Relaxed point defects in BaAgTeF (P4/nmm)

Each is one defect in a periodic cell, named by the atoms that it adds and removes. Nearby atoms may have rearranged, and its site needn't be the most stable one. Unless it was free, the lattice is the bulk crystal's, which may come from another functional.

One Te vacancy (Ag12Ba12F12Te11, charge +2), loosely relaxed in r2SCAN+rVV10:
47
Lattice="-4.529 9.0579 0 -4.529 0 -9.5441 -9.0579 -9.0579 0" pbc="T T T"
F -12.462 -5.661 -9.497
F -14.697 -3.427 -9.514
F -10.189 -3.376 -9.511
F -16.993 -1.157 -9.511
F -12.448 -1.142 -9.533
F -14.731 1.126 -9.524
F -12.455 3.45 -9.53
F -10.194 5.67 -9.516
Ba -12.424 1.145 -8.212
Ba -7.917 5.609 -8.183
Ba -12.469 -7.939 -8.112
Ba -12.442 -3.389 -8.129
Ba -7.934 -3.357 -8.116
Ba -7.933 1.126 -8.125
Te -10.174 3.378 -6.568
Te -10.171 -5.665 -6.494
Te -14.705 -1.137 -6.506
Te -10.217 -1.089 -6.538
Te -5.676 -1.133 -6.51
Te -5.669 3.387 -6.48
Ag -12.428 -5.255 -4.989
Ag -14.236 1.124 -4.983
Ag -6.128 1.123 -4.958
Ag -7.941 7.497 -5.018
Ag -10.227 5.573 -4.753
Ag -10.155 -3.309 -4.75
Ag -12.394 -1.228 -4.731
Ag -8.025 -1.138 -4.747
Ag -10.184 1.158 -4.725
Ag -12.345 3.403 -4.749
Ag -8.011 3.473 -4.74
Ag -5.654 5.666 -4.701
Te -7.927 -3.398 -2.988
Te -12.438 -3.458 -2.919
Te -12.449 1.095 -2.919
Te -7.931 1.173 -2.908
Te -7.938 5.713 -2.927
Ba -10.13 -5.649 -1.397
Ba -10.187 -1.152 -1.362
Ba -5.698 -1.162 -1.407
Ba -10.211 3.419 -1.356
Ba -5.696 3.444 -1.386
Ba -5.629 7.9 -1.374
F -3.399 -1.058 -0.086
F -5.58 1.136 -0.113
F -1.189 1.127 -0.067
F -3.385 3.31 -0.1

One Te vacancy (Ag12Ba12F12Te11), loosely relaxed in r2SCAN+rVV10:
47
Lattice="-4.529 9.0579 0 -4.529 0 -9.5441 -9.0579 -9.0579 0" pbc="T T T"
F -14.716 -3.448 -9.538
F -10.2 -3.361 -9.523
Ba -12.476 1.14 -8.168
Ba -12.465 -7.936 -8.143
Ba -12.474 -3.398 -8.08
Ba -7.92 -3.362 -8.13
Ba -7.882 1.123 -8.098
Ba -7.905 5.62 -8.115
Te -10.192 -1.098 -6.554
Te -10.196 3.378 -6.568
Te -10.213 -5.654 -6.474
Te -5.624 -1.153 -6.47
Te -14.745 -1.115 -6.487
Te -5.641 3.367 -6.469
Ag -10.149 -3.329 -4.791
Ag -12.458 -1.211 -4.778
Ag -7.934 -1.09 -4.788
Ag -10.176 1.15 -4.782
Ag -12.437 3.373 -4.794
Ag -7.949 3.473 -4.769
Ag -10.225 5.587 -4.783
Ag -5.674 5.661 -4.776
Ag -10.147 -7.921 -4.631
Ag -5.698 1.104 -4.61
Ag -12.453 -6.424 -4.506
Ag -3.381 -0.394 -4.497
Te -12.432 -3.546 -3.098
Te -7.954 5.803 -3.076
Te -7.923 -3.391 -3.01
Te -12.422 1.098 -2.98
Te -7.958 1.169 -2.959
Ba -10.181 -5.693 -1.454
Ba -5.632 7.901 -1.467
Ba -10.207 -1.18 -1.402
Ba -5.667 -1.102 -1.426
Ba -10.19 3.443 -1.397
Ba -5.675 3.423 -1.449
F -3.372 -1.079 -0.073
F -1.165 1.105 -0.076
F -5.593 1.157 -0.063
F -3.391 3.333 -0.072
F -7.939 -5.644 0
F -12.469 -1.178 -0.003
F -7.935 -1.143 -0.001
F -10.207 1.128 -0.021
F -7.926 3.441 -0.006
F -5.649 5.665 -0.008

One Te vacancy (Ag12Ba12F12Te11, charge -2), loosely relaxed in r2SCAN+rVV10:
47
Lattice="-4.529 9.0579 0 -4.529 0 -9.5441 -9.0579 -9.0579 0" pbc="T T T"
F -12.455 -5.699 -9.539
F -14.752 1.133 -9.512
Ba -7.934 -3.35 -8.23
Ba -7.9 5.627 -8.203
Ba -12.479 -3.411 -8.14
Ba -12.493 1.144 -8.144
Ba -7.887 1.129 -8.131
Ba -12.451 -7.938 -7.997
Te -10.169 -5.623 -6.553
Te -5.669 -1.178 -6.577
Te -14.723 -1.142 -6.564
Te -10.194 -1.123 -6.599
Te -10.193 3.417 -6.62
Te -5.678 3.373 -6.559
Ag -10.154 1.17 -4.933
Ag -10.172 -3.345 -4.823
Ag -12.512 -1.217 -4.795
Ag -7.897 -1.052 -4.821
Ag -12.464 3.334 -4.815
Ag -7.914 3.47 -4.799
Ag -10.201 5.621 -4.825
Ag -5.67 5.651 -4.846
Ag -10.166 -7.906 -4.458
Ag -5.672 1.073 -4.483
Ag -3.358 -0.229 -3.851
Ag -3.41 2.472 -3.874
Te -12.438 -3.614 -3.14
Te -7.925 -3.395 -3.05
Te -7.951 5.876 -3.131
Te -12.259 1.082 -3.022
Te -8.117 1.187 -2.996
Ba -10.14 -5.761 -1.475
Ba -5.703 -1.038 -1.482
Ba -5.724 3.377 -1.505
Ba -5.571 7.929 -1.46
Ba -10.191 -1.181 -1.393
Ba -10.21 3.45 -1.38
F -10.172 -3.47 -0.062
F -3.391 -1.043 -0.142
F -3.412 3.31 -0.135
F -7.942 3.415 -0.056
F -5.656 5.627 -0.076
F -5.687 -3.324 -0.048
F -12.422 -1.13 -0.008
F -7.932 -1.111 -0.038
F -1.108 1.097 -0.034
F -5.643 1.163 -0.039

One Te vacancy (Ag12Ba12F12Te11, charge -4), relaxed in r2SCAN+rVV10:
47
Lattice="-4.529 9.0579 0 -4.529 0 -9.5441 -9.0579 -9.0579 0" pbc="T T T"
F -14.706 1.148 -9.507
F -5.632 1.149 -9.442
Ba -7.944 -3.475 -8.307
Ba -12.442 -3.353 -8.267
Ba -7.889 5.711 -8.314
Ba -12.449 1.114 -8.057
Ba -7.883 1.118 -8.015
Ba -12.438 -7.905 -7.915
Te -5.635 -1.279 -6.716
Te -5.645 3.53 -6.708
Te -10.201 -5.57 -6.596
Te -14.739 -1.185 -6.554
Te -10.168 -1.16 -6.621
Te -10.177 3.416 -6.64
Ag -7.883 3.457 -4.96
Ag -7.869 -1.291 -4.939
Ag -12.408 -1.104 -4.872
Ag -12.407 3.447 -4.871
Ag -10.093 5.687 -4.769
Ag -10.248 -3.422 -4.746
Ag -5.623 5.646 -4.728
Ag -12.519 -5.665 -4.467
Ag -3.352 -1.159 -4.41
Ag -10.341 1.218 -4.347
Ag -4.889 1.077 -4.009
Te -7.653 1.083 -3.406
Ag -2.298 1.152 -3.422
Te -12.992 1.18 -3.279
Te -7.91 -3.401 -2.997
Te -12.431 -3.209 -2.898
Te -7.899 5.442 -2.912
Ba -10.17 -0.928 -1.57
Ba -5.589 -1.112 -1.532
Ba -10.216 3.247 -1.531
Ba -5.572 3.257 -1.535
Ba -10.195 -5.643 -1.362
Ba -5.662 7.954 -1.34
F -5.673 -3.439 -0.167
F -10.144 -3.24 -0.163
F -7.909 -1.023 -0.108
F -7.914 3.233 -0.091
F -5.666 5.532 -0.123
F -7.879 -5.726 -0.029
F -3.424 -1.08 -0.037
F -12.371 -0.959 -0.024
F -5.597 1.079 -0.021
F -3.414 3.299 -0.044

One Te vacancy (Ag12Ba12F12Te11, charge -3, atomic moments summing to 0.4 μB), relaxed in r2SCAN+rVV10:
47
Lattice="-4.529 9.0579 0 -4.529 0 -9.5441 -9.0579 -9.0579 0" pbc="T T T"
F -5.547 1.049 -9.49
F -14.738 1.087 -9.492
F -10.255 1.059 -9.534
Ba -7.901 1.05 -8.261
Ba -12.484 -3.412 -8.218
Ba -7.886 -3.448 -8.22
Ba -7.953 5.665 -8.215
Ba -12.483 1.061 -8.114
Ba -12.449 -7.966 -7.954
Te -5.74 3.427 -6.756
Te -10.173 -5.635 -6.64
Te -10.181 -1.212 -6.622
Te -10.179 3.349 -6.61
Te -14.747 -1.153 -6.463
Te -5.651 -1.163 -6.488
Ag -10.191 1.064 -4.899
Ag -10.182 -3.458 -4.792
Ag -12.454 -1.161 -4.809
Ag -7.923 -1.18 -4.813
Ag -12.492 3.33 -4.845
Ag -7.846 3.355 -4.836
Ag -10.169 5.6 -4.796
Ag -5.674 5.552 -4.83
Ag -12.491 -5.979 -4.64
Ag -10.327 -7.901 -4.523
Ag -5.502 1.228 -4.539
Te -12.439 -3.473 -3.061
Te -7.92 5.638 -3.061
Te -7.938 -3.468 -3.004
Te -12.333 1.112 -3.037
Te -8.042 1.089 -3.047
Ag -3.36 0.989 -2.87
Ba -5.63 -1.1 -1.567
Ba -10.208 -5.814 -1.459
Ba -5.66 3.259 -1.548
Ba -5.65 7.931 -1.501
Ba -10.207 -1.146 -1.438
Ba -10.176 3.354 -1.396
F -10.208 -3.41 -0.088
F -5.663 -3.387 -0.07
F -7.921 -1.142 -0.076
F -3.445 3.364 -0.084
F -5.66 5.575 -0.094
F -7.919 -5.732 -0.013
F -3.407 -1.245 -0.043
F -12.439 -1.099 -0.017
F -7.903 3.293 -0.04

One Te vacancy (Ag12Ba12F12Te11, charge -1, atomic moments summing to 0.4 μB), relaxed in r2SCAN+rVV10:
47
Lattice="-4.529 9.0579 0 -4.529 0 -9.5441 -9.0579 -9.0579 0" pbc="T T T"
Ba -7.92 -3.352 -8.183
Ba -12.479 1.15 -8.164
Ba -7.907 5.617 -8.155
Ba -12.454 -7.935 -8.081
Ba -12.472 -3.401 -8.121
Ba -7.887 1.13 -8.114
Te -10.188 -1.105 -6.592
Te -10.194 3.391 -6.601
Te -10.211 -5.661 -6.519
Te -14.75 -1.107 -6.533
Te -5.622 -1.137 -6.519
Te -5.636 3.354 -6.507
Ag -10.144 -3.352 -4.823
Ag -12.482 -1.193 -4.805
Ag -7.909 -1.075 -4.817
Ag -10.183 1.148 -4.846
Ag -12.458 3.36 -4.81
Ag -7.923 3.475 -4.796
Ag -10.216 5.619 -4.819
Ag -5.67 5.665 -4.832
Ag -10.147 -7.921 -4.606
Ag -5.699 1.102 -4.599
Ag -3.399 2.538 -4.091
Ag -3.377 -0.266 -4.039
Te -12.434 -3.595 -3.14
Te -7.945 5.87 -3.117
Te -7.923 -3.388 -3.026
Te -12.355 1.093 -3.001
Te -8.025 1.18 -2.987
Ba -10.165 -5.722 -1.476
Ba -5.684 -1.065 -1.467
Ba -5.69 3.4 -1.497
Ba -5.607 7.919 -1.472
Ba -10.201 -1.171 -1.412
Ba -10.201 3.447 -1.404
F -3.385 -1.056 -0.119
F -1.14 1.105 -0.062
F -5.615 1.167 -0.061
F -3.403 3.324 -0.115
F -7.923 3.437 -0.051
F -5.648 5.646 -0.057
F -7.935 -5.671 -0.01
F -10.185 -3.456 -0.037
F -5.671 -3.338 -0.024
F -12.451 -1.16 -0.015
F -7.929 -1.122 -0.034
F -10.213 1.134 -0.006

One Te vacancy (Ag12Ba12F12Te11, charge +1, atomic moments summing to 0.4 μB), loosely relaxed in r2SCAN+rVV10:
47
Lattice="-4.529 9.0579 0 -4.529 0 -9.5441 -9.0579 -9.0579 0" pbc="T T T"
F -10.2 -3.397 -9.543
F -10.179 5.685 -9.542
Ba -12.46 -7.925 -8.189
Ba -12.458 1.146 -8.191
Ba -12.46 -3.404 -8.113
Ba -7.932 -3.36 -8.15
Ba -7.896 1.134 -8.114
Ba -7.899 5.632 -8.14
Te -10.192 -1.108 -6.573
Te -10.192 3.401 -6.586
Te -10.205 -5.679 -6.479
Te -14.734 -1.096 -6.488
Te -5.63 -1.131 -6.467
Te -5.639 3.373 -6.473
Ag -10.152 -3.333 -4.799
Ag -12.419 -1.218 -4.801
Ag -7.962 -1.118 -4.809
Ag -10.177 1.153 -4.782
Ag -12.406 3.404 -4.806
Ag -7.974 3.494 -4.798
Ag -10.22 5.596 -4.795
Ag -5.666 5.671 -4.786
Ag -10.351 -7.912 -4.704
Ag -12.451 -5.963 -4.694
Ag -3.376 -0.825 -4.682
Ag -5.476 1.118 -4.691
Te -12.442 -3.527 -3.083
Te -12.513 1.101 -3.072
Te -7.847 1.176 -3.063
Te -7.95 5.794 -3.078
Te -7.913 -3.378 -3.027
Ba -10.162 -5.66 -1.424
Ba -10.195 -1.139 -1.444
Ba -5.686 -1.131 -1.402
Ba -10.191 3.409 -1.44
Ba -5.684 3.44 -1.412
Ba -5.629 7.908 -1.443
F -3.376 -1.07 -0.08
F -1.173 1.119 -0.088
F -5.593 1.153 -0.089
F -3.386 3.344 -0.08
F -7.921 -5.646 -0.02
F -10.178 -3.409 -0.001
F -12.453 -1.166 -0.025
F -7.948 -1.14 -0.011
F -10.195 1.129 -0.047
F -7.942 3.442 -0.02
